Relaxed structures from a DFT study of interstitial N in a stack of amorphous SiO2 between TiN(001) electrodes with 1.7 more O per nm²

They can include metastable forms and reference structures, such as a clean host or a free molecule. Learned potentials proposed many of the starting structures, and made any amorphous part.

A periodic cell (N66O92Si44Ti65), relaxed in r2SCAN:
267
Lattice="10.79 0 0 0 10.79 0 -0.142 -1.2255 29.3194" pbc="T T T"
N 1.541 0.228 0.126
Ti 3.619 0.584 0.109
N 5.734 1.048 0.13
Ti 7.815 1.403 0.138
N 9.922 1.881 0.115
N 3.224 2.712 0.058
Ti 9.572 3.974 0.106
N 0.768 4.366 0.079
N 4.898 5.182 0.06
N 2.384 6.908 0.054
Ti 4.416 7.337 0.072
N 6.578 7.721 0.127
N 10.681 8.535 0.149
N 3.993 9.349 0.057
N 8.239 10.197 0.068
Ti 1.191 2.303 0.21
Ti 2.81 4.777 0.183
N 9.024 6.052 0.167
Ti 8.637 8.141 0.228
Ti 10.282 10.626 0.236
N 5.33 3.139 2.129
N 6.972 5.619 2.136
N 4.467 7.278 2.139
Ti 1.587 0.169 2.219
N 3.655 0.64 2.162
Ti 5.727 1.059 2.174
N 7.797 1.489 2.165
Ti 9.866 1.917 2.22
N 1.175 2.303 2.178
Ti 3.302 2.716 2.169
N 9.45 3.965 2.163
Ti 0.713 4.419 2.21
N 2.824 4.8 2.154
Ti 4.928 5.206 2.162
Ti 9.035 6.006 2.214
N 0.328 6.457 2.176
Ti 2.406 6.92 2.205
Ti 6.517 7.68 2.208
N 8.629 8.115 2.203
Ti 10.76 8.505 2.237
N 1.985 8.943 2.178
Ti 4.03 9.354 2.168
N 6.128 9.774 2.157
Ti 8.194 10.213 2.212
N 10.284 10.604 2.211
Ti 7.371 3.556 2.284
Ti 3.659 0.653 4.241
Ti 2.814 4.795 4.24
N 1.58 0.228 4.306
N 5.714 1.056 4.282
Ti 7.785 1.452 4.309
N 9.877 1.892 4.327
Ti 1.186 2.308 4.341
N 3.236 2.724 4.285
Ti 5.279 3.139 4.33
N 7.389 3.559 4.296
Ti 9.485 3.979 4.272
N 0.751 4.389 4.325
N 4.888 5.219 4.287
Ti 6.958 5.643 4.279
N 9.041 6.039 4.317
Ti 0.327 6.459 4.328
N 2.399 6.88 4.343
Ti 4.472 7.288 4.257
N 6.536 7.708 4.311
Ti 8.62 8.117 4.33
N 10.71 8.514 4.317
N 4.056 9.365 4.305
Ti 6.134 9.769 4.317
N 8.204 10.183 4.307
Ti 10.281 10.584 4.307
Ti 1.987 8.953 4.395
N 10.281 -0.189 6.426
Ti 1.609 0.227 6.412
N 3.655 0.667 6.444
Ti 5.708 1.058 6.39
N 7.795 1.485 6.434
Ti 9.865 1.91 6.354
N 1.15 2.311 6.4
Ti 3.205 2.735 6.384
N 5.314 3.152 6.408
Ti 7.429 3.582 6.398
Ti 4.917 5.24 6.402
Ti 9.015 5.981 6.414
Ti 2.435 6.864 6.426
Ti 6.514 7.68 6.401
N 8.612 8.097 6.429
Ti 10.71 8.507 6.422
Ti 4.065 9.381 6.434
N 6.133 9.775 6.433
Ti 8.19 10.194 6.392
N 9.459 3.946 6.476
Ti 0.699 4.393 6.463
N 2.812 4.808 6.47
N 6.964 5.626 6.457
N 0.32 6.448 6.505
N 4.468 7.302 6.48
N 1.992 8.945 6.466
Ti 10.221 -0.325 8.441
Ti 7.737 1.459 8.429
Ti 1.257 2.299 8.415
N 3.237 2.771 8.422
Ti 5.296 3.143 8.369
Ti 8.591 8.098 8.418
N 1.589 0.249 8.505
N 5.744 1.091 8.531
N 7.374 3.549 8.526
N 0.717 4.325 8.476
N 4.92 5.194 8.483
N 6.531 7.706 8.475
Ti 1.971 9.078 8.476
N 4.054 9.438 8.508
N 8.223 10.185 8.47
N 8.995 6.035 8.573
N 2.358 6.932 8.569
N 10.654 8.508 8.552
Ti 6.162 9.814 8.593
Ti 2.875 4.796 8.652
Ti 0.2 6.442 8.685
Ti 4.496 7.323 8.659
Ti 3.711 0.733 8.754
Ti 6.93 5.642 8.761
Ti 9.37 4.053 8.883
N 9.805 1.779 9.06
N 2.984 6.536 9.747
O 1.141 2.058 10.546
O 0.554 6.051 10.491
O 6.452 9.746 10.457
O 3.634 1.391 10.596
Si 10.427 1.409 10.623
O 6.796 5.852 10.621
O 10.507 -0.263 10.657
O 1.836 8.781 10.729
O 9.29 4.114 10.76
O 4.399 8.118 10.828
O 2.638 4.042 10.877
Si 2.594 2.406 11.271
Si 1.521 5.202 11.47
Si 2.933 7.678 11.495
Si 5.589 9.027 11.561
Si 0.749 9.634 11.618
O 8.634 7.455 11.732
Si 7.21 6.648 11.94
O 9.845 1.973 12.015
Si 9.877 3.618 12.183
O 2.429 6.296 12.242
O 0.573 4.253 12.39
O 6.252 7.845 12.425
O 1.405 -0.003 12.482
O 0.016 8.591 12.562
O 5.037 10.123 12.605
O 2.519 2.217 12.89
O 3.079 8.503 12.967
Si 9.463 7.884 13.064
O 7.314 5.709 13.258
O 9.106 3.917 13.572
Si 2.015 0.883 13.683
Si 4.034 9.548 13.741
O 9.765 6.492 13.848
Si 8.62 5.351 14.134
O 8.685 8.908 14.061
O 3.211 0.023 14.344
O 0.874 1.154 14.792
O 4.909 8.862 14.912
O 8.318 5.401 15.722
Si 8.721 9.211 15.667
O 9.958 -0.544 15.971
O 7.186 9.629 16.142
Si 0.404 0.513 16.219
Si 5.616 9.109 16.339
O 9.178 7.843 16.392
Si 9.108 6.298 16.827
O 1.816 0.046 16.909
O 4.536 -0.713 17.134
O 10.543 5.588 17.061
O 5.697 7.692 17.144
O 10.536 1.642 17.157
Si 3.033 -0.573 17.8
O 2.406 8.74 18.09
O 1.897 6.065 18.342
O 8.413 6.323 18.28
Si 0.526 5.2 18.439
O 0.579 3.59 18.614
Si 10.55 2.183 18.673
Si 5.606 7.306 18.716
O 6.073 5.758 18.945
Si 2.538 7.411 18.986
O 3.317 0.323 19.145
O 9.003 2.263 19.202
O 4.101 7.227 19.269
O 6.32 8.572 19.489
O 0.554 1.138 19.622
O 6.917 0.512 19.721
O 10.462 5.687 19.742
Si 8.95 6.246 19.806
O 6.657 3.163 19.939
Si 7.698 1.905 20.119
Si 6.478 4.771 20.176
O 1.842 7.698 20.428
O 8.988 7.703 20.441
Si 6.382 9.908 20.437
O 7.946 5.289 20.648
Si 3.494 0.255 20.771
O 10.155 -0.841 20.902
O 2.473 5.164 20.934
O 4.866 -0.62 21.02
Si 0.519 0.293 21.003
O 2.023 -0.282 21.284
O 5.308 5.012 21.264
Si 9.032 8.927 21.472
O 7.536 9.566 21.548
O 3.7 1.627 21.649
Si 2.019 6.617 21.611
O 8.204 1.697 21.66
Si 3.837 5.163 21.881
O 0.029 1.286 22.185
O 0.718 6.65 22.518
O 3.44 6.657 22.475
Si 9.365 1.656 22.798
O 3.649 3.988 22.939
O 9.52 8.393 22.923
Si 3.694 2.389 23.092
O 9.151 5.823 23.176
O 9.516 3.157 23.374
Si 10.222 7.015 23.414
O 7.105 4.087 23.713
O 5.149 2.158 23.834
O 2.335 2.069 23.939
Si 8.686 4.45 23.884
O 9.042 0.566 23.986
Si 6.126 3.161 24.648
O -0.02 7.204 24.927
O 3.89 0.135 25.123
O 1.785 9.22 25.061
Si 1.445 2.182 25.289
O 0.315 1.039 25.449
O 9.074 4.712 25.426
Si 9.7 0.223 25.455
O 0.683 3.58 25.531
O 5.145 4.164 25.474
O 4.14 8.243 25.542
O 6.292 6.603 25.596
O 7.133 2.424 25.681
Si 3.225 9.542 25.693
Si 0.558 8.431 25.82
O 10.104 9.496 25.874
Si 10.223 4.159 26.404
Si 5.796 5.271 26.437
Si 5.291 7.582 26.441
O 2.495 1.97 26.523
O 8.627 0.629 26.62
Si 3.744 0.933 26.577
Si 7.968 2.091 27.026
O 3.238 -0.55 27.249
O 9.4 2.962 27.225
O 4.641 6.206 27.246
O 1.216 7.979 27.225
O 4.989 1.599 27.27
O 6.879 4.633 27.395
O -0.011 5.227 27.431
O 5.986 8.616 27.404
N 7.38 2.129 28.664
Ti 1.71 7.742 29.048
Ti 5.104 1.869 29.182
Ti 6.829 4.517 29.292
Ti 0.187 5.262 29.289
Ti 6.057 8.553 29.302

A periodic cell (N66O92Si44Ti65), relaxed in r2SCAN:
267
Lattice="10.79 0 0 0 10.79 0 -0.142 -1.2255 29.3194" pbc="T T T"
N 3.244 2.677 0.042
N 0.784 4.334 0.049
N 4.91 5.143 0.03
N 2.405 6.87 0.029
Ti 4.438 7.3 0.046
N 4.014 9.313 0.038
N 1.556 0.187 0.103
Ti 3.639 0.548 0.089
N 5.75 1.012 0.1
Ti 7.836 1.369 0.117
N 9.94 1.845 0.07
Ti 9.593 3.941 0.078
N 9.044 6.02 0.144
N 6.593 7.687 0.108
N 10.696 8.503 0.13
N 8.255 10.156 0.057
Ti 1.195 2.268 0.189
Ti 2.828 4.742 0.154
Ti 8.653 8.101 0.209
Ti 10.307 10.588 0.212
N 3.672 0.601 2.132
Ti 5.74 1.024 2.149
N 7.813 1.452 2.115
N 5.347 3.101 2.108
N 2.842 4.763 2.139
Ti 4.944 5.162 2.125
N 6.988 5.581 2.117
N 4.485 7.238 2.134
Ti 4.052 9.314 2.149
N 6.146 9.735 2.135
Ti 1.609 0.134 2.197
Ti 9.882 1.883 2.184
N 1.191 2.266 2.156
Ti 3.315 2.679 2.155
N 9.467 3.926 2.153
Ti 0.733 4.379 2.182
Ti 9.051 5.964 2.187
N 0.346 6.417 2.151
Ti 2.424 6.883 2.165
Ti 6.534 7.635 2.18
N 8.645 8.078 2.185
Ti 10.774 8.463 2.219
N 2.004 8.904 2.155
Ti 8.206 10.171 2.205
N 10.301 10.567 2.183
Ti 7.387 3.52 2.255
Ti 3.675 0.61 4.204
Ti 7.814 1.418 4.208
Ti 2.841 4.754 4.248
Ti 6.97 5.598 4.24
N 1.596 0.181 4.286
N 5.74 1.017 4.276
N 9.888 1.85 4.299
Ti 1.185 2.263 4.288
N 3.25 2.676 4.261
Ti 5.307 3.097 4.332
N 7.402 3.512 4.274
Ti 9.492 3.926 4.288
N 0.767 4.346 4.285
N 4.912 5.17 4.264
N 9.059 5.999 4.301
Ti 0.348 6.419 4.283
N 2.413 6.838 4.285
Ti 4.495 7.242 4.28
N 6.561 7.666 4.292
Ti 8.634 8.07 4.319
N 10.726 8.481 4.301
N 4.077 9.324 4.28
Ti 6.16 9.731 4.298
N 8.225 10.146 4.301
Ti 10.294 10.56 4.282
Ti 2.005 8.907 4.366
N 10.303 -0.237 6.423
Ti 1.623 0.169 6.387
N 3.678 0.618 6.405
Ti 5.752 1.027 6.402
N 7.808 1.438 6.373
Ti 9.849 1.854 6.423
N 1.162 2.258 6.369
Ti 3.246 2.642 6.355
N 5.332 3.105 6.403
Ti 7.429 3.498 6.42
Ti 0.726 4.365 6.393
N 2.838 4.752 6.407
Ti 4.944 5.182 6.396
N 6.984 5.577 6.427
Ti 9.037 5.948 6.415
N 0.337 6.407 6.45
Ti 2.42 6.842 6.405
N 4.489 7.25 6.436
Ti 6.554 7.627 6.401
N 8.639 8.068 6.419
Ti 10.728 8.455 6.401
N 2.013 8.9 6.443
Ti 4.085 9.371 6.408
N 6.155 9.732 6.42
Ti 8.2 10.209 6.393
N 9.471 3.91 6.461
Ti 1.184 2.224 8.408
N 3.241 2.706 8.393
Ti 5.327 3.12 8.374
N 0.767 4.303 8.418
Ti 2.821 4.717 8.44
Ti 8.635 8.036 8.407
N 8.259 10.113 8.436
Ti 10.279 -0.309 8.48
N 1.625 0.182 8.454
N 5.714 1.04 8.512
N 9.926 1.817 8.529
N 7.384 3.539 8.515
N 4.899 5.178 8.532
N 9.042 5.985 8.546
N 2.439 6.818 8.513
Ti 4.488 7.231 8.471
N 6.562 7.633 8.455
N 10.701 8.462 8.539
Ti 2.017 8.935 8.471
N 4.071 9.396 8.48
Ti 9.469 3.965 8.616
Ti 6.138 9.76 8.566
Ti 0.361 6.409 8.669
Ti 3.665 0.707 8.807
Ti 6.956 5.601 8.816
Ti 7.827 1.403 8.939
O 6.346 9.57 10.407
O 0.947 2.086 10.454
O 0.525 6.038 10.481
O 10.477 -0.096 10.604
O 3.455 1.365 10.578
N 8.298 1.353 10.586
O 6.875 5.774 10.658
Si 9.971 1.672 10.809
O 9.678 3.569 10.756
O 2.541 4.074 10.813
O 4.144 8.091 10.846
O 1.729 8.838 10.85
Si 2.385 2.42 11.194
Si 1.51 5.239 11.462
Si 5.433 8.933 11.511
Si 0.607 9.807 11.611
O 8.487 7.56 11.784
Si 2.803 7.936 11.768
O 2.477 6.394 12.046
Si 7.139 6.64 11.978
Si 10.081 3.565 12.377
O 6.03 7.725 12.387
O 1.433 -0.012 12.544
O 10.231 1.949 12.451
O 4.937 10.092 12.517
O 0.645 4.453 12.57
O 10.634 8.769 12.556
O 2.403 2.304 12.822
Si 9.341 8.011 13.092
O 3.007 8.582 13.238
O 7.279 5.745 13.316
O 9.135 4.023 13.597
Si 1.975 0.985 13.674
Si 4.049 9.71 13.811
O 9.716 6.62 13.85
O 8.56 8.98 14.139
Si 8.621 5.439 14.156
O 3.266 0.232 14.333
O 0.895 1.231 14.843
O 4.993 9.059 14.938
O 8.329 5.476 15.745
Si 8.713 9.279 15.736
O 9.971 -0.494 15.984
Si 0.412 0.563 16.243
O 7.209 9.713 16.285
O 9.197 7.907 16.442
Si 5.638 9.198 16.41
O 1.817 0.072 16.932
Si 9.118 6.356 16.858
O 10.546 5.632 17.094
O 4.531 -0.664 17.204
O 10.537 1.675 17.195
O 5.678 7.742 17.153
Si 3.018 -0.538 17.842
O 2.397 8.772 18.13
O 8.409 6.363 18.305
O 1.896 6.091 18.375
Si 0.522 5.23 18.471
Si 10.545 2.212 18.709
O 0.572 3.621 18.651
Si 5.601 7.332 18.724
O 6.067 5.781 18.948
Si 2.536 7.438 19.017
O 3.29 0.365 19.18
O 8.997 2.289 19.235
O 4.1 7.253 19.29
O 6.319 8.593 19.503
O 6.907 0.532 19.741
O 0.546 1.161 19.655
O 10.455 5.718 19.771
Si 8.941 6.272 19.829
O 6.645 3.183 19.957
Si 7.688 1.925 20.141
Si 6.466 4.793 20.181
O 1.845 7.717 20.462
O 8.974 7.726 20.471
Si 6.374 9.927 20.455
O 7.934 5.309 20.659
Si 3.483 0.272 20.797
O 10.147 -0.824 20.934
O 4.855 -0.608 21.035
Si 0.514 0.308 21.032
O 2.465 5.173 20.96
O 2.015 -0.269 21.318
O 5.298 5.039 21.27
Si 9.02 8.947 21.501
Si 2.01 6.627 21.637
O 7.523 9.587 21.573
O 3.695 1.649 21.657
O 8.191 1.707 21.682
Si 3.831 5.176 21.901
O 0.023 1.3 22.214
O 0.701 6.655 22.532
O 3.428 6.664 22.506
Si 9.355 1.66 22.817
O 3.66 3.998 22.959
O 9.505 8.403 22.95
Si 3.693 2.398 23.102
O 9.13 5.828 23.18
O 9.505 3.161 23.392
Si 10.203 7.017 23.424
O 7.093 4.085 23.72
O 5.146 2.144 23.836
O 2.335 2.069 23.943
Si 8.672 4.454 23.891
O 9.038 0.561 23.999
Si 6.123 3.146 24.649
O -0.039 7.189 24.939
O 1.783 9.193 25.047
O 3.879 0.115 25.101
Si 1.443 2.17 25.291
O 9.069 4.716 25.431
Si 9.7 0.21 25.464
O 0.317 1.024 25.456
O 0.68 3.567 25.525
O 5.138 4.138 25.481
O 4.147 8.224 25.522
O 6.296 6.576 25.573
O 7.135 2.405 25.673
Si 3.225 9.517 25.673
Si 0.559 8.413 25.821
O 10.111 9.485 25.889
Si 10.222 4.151 26.396
Si 5.805 5.248 26.428
Si 5.299 7.559 26.417
O 2.499 1.951 26.521
O 8.62 0.61 26.626
Si 3.743 0.907 26.558
Si 7.966 2.078 27.021
O 3.244 -0.577 27.23
O 4.998 1.566 27.245
O 9.4 2.945 27.211
O 4.651 6.187 27.23
O 1.233 7.952 27.214
O 6.893 4.61 27.378
O 0 5.214 27.418
O 6.003 8.587 27.381
N 7.383 2.116 28.663
Ti 1.727 7.707 29.035
Ti 5.112 1.833 29.149
Ti 6.851 4.473 29.279
Ti 0.2 5.223 29.278
Ti 6.07 8.511 29.276

A periodic cell (N66O92Si44Ti65), relaxed in r2SCAN:
267
Lattice="10.79 0 0 0 10.79 0 -0.142 -1.2255 29.3194" pbc="T T T"
N 3.226 2.709 0.022
N 0.77 4.364 0.04
N 4.895 5.183 0.014
N 2.387 6.902 0.01
Ti 4.428 7.325 0.03
N 4 9.348 0.027
N 8.238 10.193 0.035
N 1.543 0.228 0.095
Ti 3.621 0.584 0.072
N 5.732 1.045 0.092
Ti 7.817 1.398 0.103
N 9.921 1.877 0.063
Ti 9.576 3.965 0.07
Ti 2.81 4.778 0.137
N 9.024 6.052 0.124
N 6.576 7.718 0.083
N 10.679 8.533 0.111
Ti 1.192 2.296 0.174
Ti 8.635 8.138 0.189
Ti 10.286 10.623 0.2
N 3.654 0.636 2.126
Ti 5.723 1.056 2.145
N 7.794 1.485 2.119
N 1.174 2.303 2.143
Ti 3.297 2.714 2.132
N 5.33 3.136 2.095
N 9.45 3.96 2.115
N 2.825 4.799 2.122
Ti 4.93 5.201 2.109
N 6.971 5.616 2.099
N 0.329 6.452 2.131
Ti 2.407 6.919 2.143
N 4.467 7.273 2.116
N 1.986 8.94 2.137
Ti 4.034 9.348 2.132
N 6.128 9.769 2.12
Ti 1.594 0.171 2.187
Ti 9.868 1.911 2.178
Ti 7.369 3.554 2.247
Ti 0.717 4.42 2.168
Ti 9.03 6.006 2.169
Ti 6.516 7.673 2.159
N 8.627 8.112 2.165
Ti 10.753 8.497 2.2
Ti 8.189 10.206 2.182
N 10.286 10.601 2.169
Ti 3.655 0.647 4.215
Ti 7.792 1.45 4.246
N 3.233 2.715 4.245
Ti 9.477 3.972 4.209
Ti 2.824 4.794 4.231
N 4.892 5.209 4.242
Ti 6.949 5.636 4.24
Ti 10.277 10.59 4.248
N 1.575 0.22 4.276
N 5.718 1.052 4.253
N 9.874 1.889 4.289
Ti 1.17 2.301 4.29
Ti 5.284 3.14 4.291
N 7.387 3.556 4.259
N 0.747 4.385 4.266
N 9.043 6.03 4.281
Ti 0.336 6.457 4.278
N 2.395 6.877 4.264
Ti 4.466 7.278 4.259
N 6.542 7.701 4.268
Ti 8.624 8.111 4.287
N 10.709 8.521 4.283
Ti 1.978 8.943 4.347
N 4.053 9.361 4.264
Ti 6.139 9.76 4.268
N 8.203 10.178 4.269
Ti 5.682 1.045 6.344
Ti 3.214 2.704 6.342
N 10.279 -0.196 6.415
Ti 1.598 0.215 6.391
N 3.648 0.653 6.421
N 7.78 1.477 6.402
Ti 9.862 1.92 6.363
N 1.156 2.307 6.352
N 5.315 3.148 6.38
Ti 7.432 3.583 6.373
N 9.452 3.962 6.405
Ti 0.679 4.399 6.38
N 2.819 4.799 6.386
Ti 4.929 5.234 6.373
N 6.967 5.622 6.426
Ti 9.019 5.989 6.382
N 0.323 6.448 6.44
Ti 2.411 6.88 6.384
N 4.468 7.29 6.407
Ti 6.527 7.669 6.373
N 8.622 8.092 6.385
Ti 10.711 8.473 6.373
N 1.987 8.941 6.43
Ti 4.066 9.386 6.394
N 6.129 9.764 6.389
Ti 8.183 10.181 6.353
Ti 7.729 1.435 8.426
Ti 1.238 2.33 8.352
N 3.249 2.759 8.39
Ti 5.289 3.16 8.351
N 0.737 4.357 8.425
Ti 2.849 4.784 8.401
Ti 4.463 7.29 8.45
N 6.54 7.686 8.434
Ti 8.617 8.088 8.37
Ti 1.981 8.968 8.447
N 8.187 10.125 8.398
Ti 10.222 -0.294 8.455
N 1.557 0.222 8.484
N 5.745 1.087 8.485
N 9.925 2.033 8.47
N 7.397 3.563 8.51
N 4.884 5.218 8.529
N 9.038 6.026 8.53
N 2.431 6.869 8.494
N 10.687 8.518 8.519
N 4.045 9.415 8.487
Ti 6.152 9.783 8.544
Ti 3.67 0.711 8.695
Ti 0.385 6.428 8.653
Ti 6.91 5.658 8.753
Ti 9.391 4.111 8.896
N 9.43 1.314 9.594
O 6.357 9.658 10.409
O 0.629 6.042 10.494
O 3.569 1.355 10.559
O 1.047 1.985 10.559
O 6.917 5.875 10.63
O 9.398 3.962 10.799
O 2.575 4.006 10.863
O 4.258 7.984 10.909
O 10.504 -0.424 10.984
Si 10.434 1.225 10.969
O 1.83 8.675 11.005
Si 2.539 2.371 11.236
Si 1.528 5.168 11.484
Si 5.509 8.939 11.513
O 8.691 7.484 11.876
Si 2.946 7.775 11.859
Si 0.775 9.536 11.895
Si 7.261 6.658 11.973
O 2.546 6.251 12.15
O 9.993 1.938 12.335
Si 9.927 3.594 12.287
O 6.238 7.822 12.403
O 0.587 4.32 12.497
O 4.957 10.068 12.534
O 1.527 -0.082 12.65
O 2.513 2.22 12.868
O 0.099 8.524 12.915
O 7.304 5.723 13.304
Si 9.467 7.864 13.25
O 3.146 8.456 13.323
O 9.083 3.924 13.629
Si 2.108 0.923 13.763
Si 4.155 9.631 13.86
O 9.742 6.462 14.008
Si 8.575 5.335 14.218
O 8.653 8.9 14.206
O 3.367 0.142 14.427
O 0.967 1.19 14.87
O 5.147 9.022 14.962
O 8.249 5.397 15.804
Si 8.792 9.213 15.804
O 10.061 -0.565 16.033
Si 0.476 0.525 16.278
O 7.301 9.677 16.357
O 9.242 7.825 16.494
Si 5.728 9.159 16.459
Si 9.094 6.27 16.894
O 1.888 0.063 16.959
O 10.503 5.506 17.117
O 4.595 -0.711 17.224
O 10.576 1.644 17.2
O 5.75 7.697 17.184
Si 3.077 -0.584 17.859
O 2.438 8.726 18.095
O 8.404 6.319 18.347
O 1.867 6.061 18.353
Si 0.513 5.172 18.494
Si 10.563 2.159 18.726
O 0.591 3.567 18.701
Si 5.618 7.277 18.749
O 6.077 5.726 18.969
Si 2.54 7.394 18.991
O 3.331 0.303 19.206
O 9.008 2.222 19.231
O 4.1 7.179 19.259
O 6.305 8.539 19.551
O 6.908 0.479 19.748
O 0.564 1.097 19.656
O 10.458 5.675 19.796
O 6.658 3.13 19.948
Si 8.943 6.224 19.87
Si 7.695 1.872 20.141
Si 6.473 4.735 20.199
O 1.857 7.704 20.432
O 8.97 7.676 20.512
Si 6.376 9.885 20.487
O 7.936 5.252 20.691
Si 3.497 0.234 20.828
O 10.159 -0.872 20.937
O 2.459 5.168 20.945
Si 0.523 0.262 21.044
O 4.867 -0.641 21.083
O 2.026 -0.307 21.338
O 5.291 4.966 21.274
Si 9.027 8.915 21.523
Si 2.025 6.628 21.623
O 7.534 9.558 21.595
O 3.694 1.625 21.664
O 8.195 1.669 21.682
Si 3.824 5.15 21.892
O 0.023 1.266 22.21
O 0.731 6.687 22.534
O 3.452 6.654 22.476
Si 9.359 1.637 22.817
O 3.614 3.985 22.954
O 9.512 8.394 22.977
Si 3.679 2.386 23.105
O 9.174 5.81 23.159
O 9.511 3.144 23.373
Si 10.228 7.011 23.435
O 7.104 4.085 23.687
O 5.143 2.159 23.825
O 2.317 2.051 23.937
Si 8.684 4.444 23.868
O 9.036 0.547 24.002
Si 6.126 3.163 24.63
O -0.021 7.185 24.95
O 1.772 9.218 25.043
O 3.876 0.137 25.095
Si 1.432 2.172 25.289
O 5.144 4.17 25.445
O 9.062 4.714 25.409
Si 9.691 0.208 25.473
O 0.303 1.03 25.467
O 0.671 3.573 25.509
O 4.136 8.247 25.503
O 6.292 6.61 25.558
O 7.135 2.422 25.655
Si 3.217 9.541 25.666
Si 0.562 8.423 25.827
O 10.102 9.483 25.897
Si 10.214 4.158 26.382
Si 5.799 5.279 26.404
Si 5.29 7.589 26.403
O 2.493 1.97 26.513
O 8.603 0.618 26.622
Si 3.744 0.931 26.554
Si 7.956 2.092 27.01
O 3.239 -0.553 27.223
O 4.995 1.596 27.236
O 9.393 2.954 27.196
O 4.642 6.212 27.208
O 1.244 7.974 27.216
O 6.884 4.635 27.355
O -0.011 5.228 27.397
O 5.983 8.622 27.366
N 7.37 2.141 28.646
Ti 1.723 7.736 29.047
Ti 5.101 1.864 29.156
Ti 6.834 4.512 29.254
Ti 0.184 5.264 29.255
Ti 6.051 8.551 29.266
